MgZr2N3Cl (P4/mmm)

MgZr2N3Cl was derived from MgZr2N3I (P4/mmm; itself a randomly generated crystal) by replacing I by Cl.

Structure relaxed by PBEsol in a DFT program. Relaxed separately: the machine-learned potential PET-OMAD-S.

Computing times, on virtual CPUs of a shared Intel Xeon (Granite Rapids) server
Method | k-points | One run
PBEsol | 12×12×4 | 45 s on 1 CPU
r2SCAN | 12×12×4 | 42 s on 1 CPU
PET-OMAD-S | n/a | under 1 s on 1 CPU
One run is the wall time to compute the 7-atom cell from scratch, at fixed geometry with those k-points, plus any analysis of its bands, orbitals and charges, which differs between methods.

The density of states is a broadened average over interpolated bands, and can be 20% or more from the value at the Fermi level itself. The orbitals' densities at the program's own Fermi level add up to more than the PBEsol density of states. Two such values in three are over 10% too low, and some by half.

The crystal is tetragonal (P4/mmm). Its primitive cell in POSCAR format:
MgZr2N3Cl
1.0
3.1647 0 0
0 3.1647 0
0 0 9.4586
N Mg Zr Cl
3 1 2 1
Direct
0.5 0.5 0.2729
0 0 0.5
0.5 0.5 0.7271
0.5 0.5 0.5
0 0 0.2719
0 0 0.7281
0 0 0

At 0 K, PBEsol finds no imaginary vibration at the zone centre.

Property | PBEsol | PET-OMAD-S
Formation energy (eV/atom) | −1.515 | −1.568
Volume per atom (Å³) | 13.53 | 13.51
Bulk modulus (GPa) | 166 | 161
Density of states at E_F (states/eV per atom) | 0.13 | n/a
Shear modulus (GPa) | 75 | 93
Highest phonon at Γ (cm⁻¹) | 637 | 657

It has no band gap in PBEsol, and the states at the Fermi level are mainly N p and Cl p.